Relaxed structures from a DFT study of HF adsorbed on dried amorphous SiO2, with strained, exposed Si and 1.4 free OH per nm²

They can include metastable forms and reference structures, such as a clean host or a free molecule. Learned potentials proposed many of the starting structures, and made any amorphous part.

A slab (FH9O58Si29), relaxed in r2SCAN+rVV10 with the first 34 atoms held:
97
Lattice="12.0481 0 0 -0.1842 12.0409 0 0 0 27" pbc="T T F"
H 6.495 8.504 5
H 1.397 2.37 5.221
H 5.891 4.253 5.189
H 11.44 11.547 5.236
O 0.269 11.591 5.618
O 0.771 2.226 5.933
O 8.161 3.645 6.092
H 10.633 4.226 6.212
Si 6.606 3.958 6.436
Si 6.571 8.685 6.449
Si 0.771 0.764 6.654
O 7.192 10.182 6.744
H 2.94 4.14 6.884
Si 9.444 3.98 7.027
O 5.941 2.668 7.147
O 7.549 7.546 7.092
O 5.076 8.57 7.086
O 2.237 0.405 7.21
O 6.488 5.182 7.481
O 9.145 0.083 7.704
O 11.695 0.874 7.784
O 9.067 5.368 7.81
O 3.884 10.753 7.875
O 9.703 2.679 7.951
Si 7.654 6.183 7.968
Si 7.948 10.878 8
Si 3.326 0.06 8.346
Si 10.2 1.178 8.301
Si 4.285 9.267 8.312
O 8.806 9.659 8.647
O 2.967 8.441 8.835
O 6.863 11.426 9.101
O 5.329 9.28 9.562
O 2.308 11.819 9.685
Si 3.076 4.285 8.359
O 3.152 5.879 8.515
O 4.478 1.134 8.641
Si 5.383 2.453 8.633
O 4.442 3.692 9.031
O 1.852 3.617 9.198
O 7.362 6.399 9.544
O 6.701 2.347 9.577
Si 2.867 7.027 9.589
O 10.378 1.062 9.878
O 1.395 6.746 10.211
Si 9.115 9.478 10.255
O 9.142 3.203 10.591
O 10.557 10.092 10.609
O 11.816 3.188 10.702
Si 1.385 3.321 10.732
O 4.08 7.114 10.67
Si 7.047 11.561 10.703
Si 7.721 2.482 10.796
O 8.998 7.957 10.762
Si 10.497 2.31 10.914
Si 7.701 7.002 11.011
Si 5.021 8.418 10.957
Si 1.984 0.28 11.15
O 7.971 10.309 11.076
O 8.157 0.869 11.209
O 2.048 1.919 11.238
O 0.262 11.891 11.419
O 6.433 7.888 11.513
O 5.74 11.869 11.606
O 1.75 4.62 11.664
Si 1.148 6.155 11.711
Si 11.263 10.752 11.919
O 4.246 9.377 11.992
O 6.972 3.069 12.059
O 8.005 5.873 12.121
O 10.373 1.646 12.347
O 11.675 6.086 12.275
O 2.746 11.611 12.256
O 1.849 7.327 12.615
O 0.115 9.587 12.59
Si 9.167 0.58 12.903
O 10.041 11.332 12.868
Si 3.513 10.394 13.016
Si 6.15 0.03 13.268
Si 1.092 8.562 13.392
O 7.563 11.612 13.398
Si 7.306 2.702 13.618
H 7.967 10.064 13.646
Si 8.159 5.69 13.748
F 8.191 9.149 13.826
O 6.087 1.572 13.859
O 8.623 1.804 13.89
Si 11.334 6.286 13.885
O 2.377 9.523 13.852
O 4.752 11.134 13.852
O 9.739 6.022 14.066
O 7.63 4.182 14.218
O -0.006 7.728 14.312
H 7.4 7.634 14.472
O 7.212 6.689 14.572
O 0.085 5.195 14.78
H 11.725 4.335 14.902

A slab (FH9O58Si29), relaxed in r2SCAN+rVV10 with the first 34 atoms held:
97
Lattice="12.0481 0 0 -0.1842 12.0409 0 0 0 27" pbc="T T F"
H 6.495 8.504 5
H 1.397 2.37 5.221
H 5.891 4.253 5.189
H 11.44 11.547 5.236
O 0.269 11.591 5.618
O 0.771 2.226 5.933
O 8.161 3.645 6.092
H 10.633 4.226 6.212
Si 6.606 3.958 6.436
Si 6.571 8.685 6.449
Si 0.771 0.764 6.654
O 7.192 10.182 6.744
H 2.94 4.14 6.884
Si 9.444 3.98 7.027
O 5.941 2.668 7.147
O 7.549 7.546 7.092
O 5.076 8.57 7.086
O 2.237 0.405 7.21
O 6.488 5.182 7.481
O 9.145 0.083 7.704
O 11.695 0.874 7.784
O 9.067 5.368 7.81
O 3.884 10.753 7.875
O 9.703 2.679 7.951
Si 7.654 6.183 7.968
Si 7.948 10.878 8
Si 3.326 0.06 8.346
Si 10.2 1.178 8.301
Si 4.285 9.267 8.312
O 8.806 9.659 8.647
O 2.967 8.441 8.835
O 6.863 11.426 9.101
O 5.329 9.28 9.562
O 2.308 11.819 9.685
Si 3.074 4.287 8.36
O 3.166 5.88 8.513
O 4.48 1.132 8.638
Si 5.381 2.452 8.632
O 4.438 3.688 9.032
O 1.846 3.63 9.202
O 7.367 6.401 9.545
O 6.702 2.349 9.573
Si 2.873 7.027 9.588
O 10.379 1.061 9.878
O 1.399 6.747 10.201
Si 9.114 9.486 10.256
O 9.14 3.206 10.59
O 10.555 10.102 10.608
O 11.816 3.191 10.709
Si 1.389 3.329 10.74
O 4.084 7.118 10.672
Si 7.041 11.563 10.707
Si 7.717 2.482 10.794
O 8.996 7.966 10.775
Si 10.493 2.317 10.895
Si 7.701 7.004 11.01
Si 5.021 8.424 10.96
Si 1.984 0.288 11.149
O 7.966 10.31 11.077
O 8.166 0.873 11.199
O 2.056 1.925 11.226
O 0.257 11.909 11.417
O 6.435 7.891 11.518
O 5.732 11.89 11.596
O 1.751 4.631 11.665
Si 1.146 6.164 11.703
Si 11.263 10.766 11.917
O 4.251 9.383 11.996
O 6.973 3.077 12.056
O 8.009 5.882 12.128
O 11.666 6.102 12.246
O 10.374 1.649 12.343
O 2.741 11.613 12.252
O 1.842 7.341 12.604
O 0.114 9.603 12.591
Si 9.111 0.546 12.914
O 10.038 11.343 12.864
Si 3.513 10.404 13.017
Si 6.15 0.046 13.265
H 11.382 2.205 13.366
Si 1.089 8.572 13.391
O 7.547 11.649 13.38
Si 7.305 2.709 13.617
Si 8.195 5.685 13.749
O 4.748 11.151 13.848
O 6.081 1.594 13.863
O 8.636 1.826 13.874
F 0.044 2.582 13.901
Si 11.37 6.274 13.872
O 2.377 9.529 13.85
O 9.762 6.046 14.064
O 7.635 4.194 14.21
O -0.015 7.74 14.305
H 0.043 4.249 14.528
O 7.251 6.691 14.588
O 0.15 5.194 14.723
H 7.543 7.596 14.71

A slab (FH9O58Si29), relaxed in r2SCAN+rVV10 with the first 34 atoms held:
97
Lattice="12.0481 0 0 -0.1842 12.0409 0 0 0 27" pbc="T T F"
H 6.495 8.504 5
H 1.397 2.37 5.221
H 5.891 4.253 5.189
H 11.44 11.547 5.236
O 0.269 11.591 5.618
O 0.771 2.226 5.933
O 8.161 3.645 6.092
H 10.633 4.226 6.212
Si 6.606 3.958 6.436
Si 6.571 8.685 6.449
Si 0.771 0.764 6.654
O 7.192 10.182 6.744
H 2.94 4.14 6.884
Si 9.444 3.98 7.027
O 5.941 2.668 7.147
O 7.549 7.546 7.092
O 5.076 8.57 7.086
O 2.237 0.405 7.21
O 6.488 5.182 7.481
O 9.145 0.083 7.704
O 11.695 0.874 7.784
O 9.067 5.368 7.81
O 3.884 10.753 7.875
O 9.703 2.679 7.951
Si 7.654 6.183 7.968
Si 7.948 10.878 8
Si 3.326 0.06 8.346
Si 10.2 1.178 8.301
Si 4.285 9.267 8.312
O 8.806 9.659 8.647
O 2.967 8.441 8.835
O 6.863 11.426 9.101
O 5.329 9.28 9.562
O 2.308 11.819 9.685
Si 2.97 4.29 8.358
O 3.066 5.884 8.522
Si 5.339 2.508 8.634
O 4.487 1.141 8.651
O 4.329 3.697 9.003
O 1.741 3.646 9.218
O 7.393 6.405 9.552
Si 2.866 7.041 9.6
O 6.586 2.661 9.651
O 10.462 1.074 9.868
O 1.405 6.817 10.271
Si 9.11 9.532 10.278
O 9.168 3.248 10.537
O 4.097 7.122 10.666
O 10.523 10.168 10.736
Si 7.068 11.626 10.681
O 8.104 0.943 10.842
Si 7.733 2.522 10.756
Si 1.362 3.317 10.779
O 9.016 8 10.786
Si 10.453 2.297 10.921
O 11.802 3.162 10.864
Si 7.743 7.008 11.01
Si 5.052 8.419 10.954
O 7.952 10.339 11.085
Si 2.031 0.296 11.163
O 2.099 1.931 11.216
O 6.457 7.866 11.529
O 0.318 11.903 11.5
O 5.792 11.92 11.648
O 1.779 4.639 11.674
Si 1.204 6.171 11.745
O 4.319 9.381 12.017
Si 11.334 10.764 12.019
O 8.081 5.898 12.143
O 7.228 2.971 12.198
O 10.184 1.583 12.322
O 11.73 6.129 12.323
O 2.829 11.632 12.251
O 0.207 9.544 12.574
O 1.935 7.297 12.695
Si 3.615 10.438 13.022
Si 9.338 0.522 13.242
O 10.261 11.326 13.158
Si 6.264 0.079 13.28
O 7.698 11.713 13.319
Si 1.203 8.582 13.415
Si 7.542 2.643 13.759
F 0.545 2.776 13.779
Si 8.259 5.68 13.76
Si 11.398 6.359 13.91
O 2.473 9.554 13.867
O 4.86 11.166 13.867
O 6.258 1.574 13.99
O 9.809 6.132 14.106
H 0.344 3.611 14.172
O 8.821 1.74 14.261
O 7.849 4.168 14.283
H 7.215 7.563 14.367
O 0.102 7.765 14.382
O 7.247 6.631 14.59
O 0.076 5.162 14.783
H 0.798 5.433 15.354
